Relaxed structures: HfB2 on InGaP2(001)

The contact is strained to fit the semiconductor's face, in one or more orientations, and the learned potential PET-MAD chose the terminations. DFT then relaxed each cell, with the semiconductor's middle held.

A periodic cell with two interfaces (B72Ga20Hf45In20P47), relaxed in r2SCAN:
204
Lattice="4.002 4.002 0 -12.0061 8.0041 0 -1.5202 1.2842 40.4562" pbc="T T T"
P -6.003 4.002 0
P -2.001 4.002 0
P 2.001 4.002 0
P -10.005 8.004 0
P -6.003 8.004 0
In -2.001 2.001 1.549
In -6.003 6.003 1.549
In -2.001 6.003 1.549
In -10.005 10.005 1.549
In -6.003 10.005 1.549
P 0 2.001 3.098
P -8.004 6.003 3.098
P -4.002 6.003 3.098
P 0 6.003 3.098
P -8.004 10.005 3.098
Ga -4.002 4.002 4.406
Ga 0 4.002 4.406
Ga -8.004 8.004 4.406
Ga -4.002 8.004 4.406
Ga -8.004 12.006 4.406
P 2.001 4.003 5.681
P -6.002 4.074 5.742
P -2.012 4.057 5.717
P -6.003 7.935 5.737
P -9.996 7.959 5.714
In -2.013 2.016 7.196
In -9.999 9.996 7.201
In -2.061 6.084 7.277
In -5.956 9.931 7.263
In -5.995 6.009 7.451
P -0.005 2.009 8.723
P 0 5.999 8.739
P -8.005 10.017 8.741
P -8.072 5.923 8.965
P -3.94 6.124 8.996
Ga -3.767 3.976 10.011
Ga 0.052 3.993 10.027
Ga -8.243 8.047 10.021
Ga -8.064 12.028 10.017
Ga -4.01 8.066 10.612
P -1.874 3.564 11.419
P 2.003 3.999 11.377
P -5.568 4.108 11.438
P -6.444 7.826 11.443
P -10.151 8.444 11.421
Hf -1.582 1.602 13.333
Hf -3.783 3.806 13.298
Hf -0.652 4.69 13.324
Hf -6.033 5.992 13.297
Hf -2.893 6.93 13.301
Hf -8.256 8.197 13.294
Hf -5.152 9.07 13.3
Hf -10.464 10.406 13.331
Hf -7.392 11.321 13.322
B -0.235 2.898 14.984
B -1.994 3.369 14.985
B -5.581 4.216 14.986
B 1.115 4.243 14.985
B -2.459 5.122 14.976
B -4.242 5.562 14.96
B 0.662 6.019 14.977
B -7.808 6.437 14.962
B -1.118 6.468 14.975
B -9.588 6.881 14.971
B -4.699 7.321 14.964
B -6.466 7.784 14.983
B -10.051 8.636 14.981
B -3.349 8.679 14.966
B -11.81 9.108 14.984
B -6.927 9.537 14.972
B -8.707 9.986 14.974
B -9.158 11.764 14.983
Hf -1.576 1.559 16.704
Hf -3.794 3.79 16.702
Hf -0.681 4.677 16.702
Hf -6.025 6 16.702
Hf -2.908 6.894 16.695
Hf -8.253 8.213 16.699
Hf -5.14 9.111 16.693
Hf -10.47 10.444 16.703
Hf -7.364 11.329 16.7
B -0.245 2.886 18.424
B -2.012 3.345 18.422
B -5.583 4.22 18.421
B 1.097 4.231 18.424
B -2.469 5.112 18.424
B -4.239 5.566 18.42
B 0.643 6 18.423
B -7.808 6.437 18.421
B -1.127 6.457 18.422
B -9.58 6.891 18.422
B -4.696 7.328 18.423
B -6.465 7.783 18.421
B -10.036 8.658 18.419
B -3.35 8.678 18.421
B -11.802 9.118 18.424
B -6.919 9.549 18.421
B -8.688 10.006 18.421
B -9.142 11.776 18.422
Hf -1.577 1.557 20.141
Hf -3.799 3.782 20.143
Hf -0.688 4.672 20.14
Hf -6.024 6.002 20.141
Hf -2.91 6.894 20.143
Hf -8.248 8.224 20.141
Hf -5.136 9.111 20.141
Hf -10.471 10.446 20.143
Hf -7.358 11.335 20.139
B -0.247 2.885 21.857
B -2.019 3.342 21.861
B -5.583 4.22 21.863
B 1.095 4.23 21.859
B -2.472 5.108 21.861
B -4.24 5.565 21.862
B 0.641 5.999 21.862
B -7.806 6.44 21.861
B -1.128 6.455 21.86
B -9.577 6.896 21.862
B -4.693 7.33 21.865
B -6.464 7.785 21.86
B -10.031 8.662 21.857
B -3.351 8.676 21.864
B -11.799 9.122 21.86
B -6.918 9.55 21.86
B -8.689 10.008 21.86
B -9.141 11.776 21.855
Hf -1.578 1.555 23.573
Hf -3.803 3.781 23.585
Hf -0.688 4.674 23.581
Hf -6.024 5.997 23.587
Hf -2.91 6.893 23.593
Hf -8.248 8.227 23.581
Hf -5.135 9.115 23.581
Hf -10.468 10.448 23.577
Hf -7.359 11.336 23.584
B -0.25 2.884 25.279
B -2.028 3.334 25.29
B -5.571 4.214 25.331
B 1.104 4.24 25.293
B -2.483 5.107 25.303
B -4.23 5.561 25.309
B 0.635 5.996 25.297
B -7.813 6.437 25.307
B -1.138 6.455 25.326
B -9.597 6.889 25.308
B -4.682 7.337 25.303
B -6.463 7.788 25.298
B -10.037 8.659 25.291
B -3.341 8.677 25.307
B -11.789 9.115 25.293
B -6.929 9.557 25.3
B -8.687 10.017 25.311
B -9.122 11.784 25.308
Hf -1.547 1.552 26.936
Hf -0.708 4.676 26.927
Hf -6.003 5.984 26.944
Hf -8.264 8.249 26.946
Hf -10.499 10.442 26.941
Hf -3.736 3.772 27.042
Hf -2.954 6.885 27.045
Hf -5.148 9.116 26.954
Hf -7.331 11.341 27.073
P -7.485 5.222 28.924
P -2.178 5.223 28.939
P 0.837 5.341 28.919
P -6.815 9.227 28.892
P -4.51 5.413 28.955
P -9.652 9.127 28.953
P -11.956 9.309 28.958
In -3.551 3.31 30.525
In -7.488 7.266 30.536
In -7.541 11.155 30.497
In 0.435 3.37 30.588
In -3.509 7.299 30.601
P -1.559 3.312 32.134
P -9.526 7.285 32.081
P -9.525 11.273 32.098
P -5.519 7.294 32.152
P -1.508 7.287 32.151
Ga -1.507 1.278 33.415
Ga -9.525 9.274 33.414
Ga -5.521 9.311 33.432
Ga -5.518 5.293 33.451
Ga -1.513 5.293 33.459
P -7.525 5.288 34.743
P -3.517 5.288 34.749
P 0.498 5.284 34.738
P -11.519 9.285 34.729
P -7.527 9.291 34.733
In -3.521 3.285 36.292
In 0.481 3.285 36.292
In -7.523 7.287 36.292
In -3.521 7.287 36.292
In -7.523 11.289 36.292
P -1.52 3.285 37.841
P -9.524 7.287 37.841
P -5.522 7.287 37.841
P -1.52 7.287 37.841
P -9.524 11.289 37.841
Ga -1.52 1.284 39.148
Ga -5.522 5.286 39.148
Ga -1.52 5.286 39.148
Ga -9.524 9.288 39.148
Ga -5.522 9.288 39.148
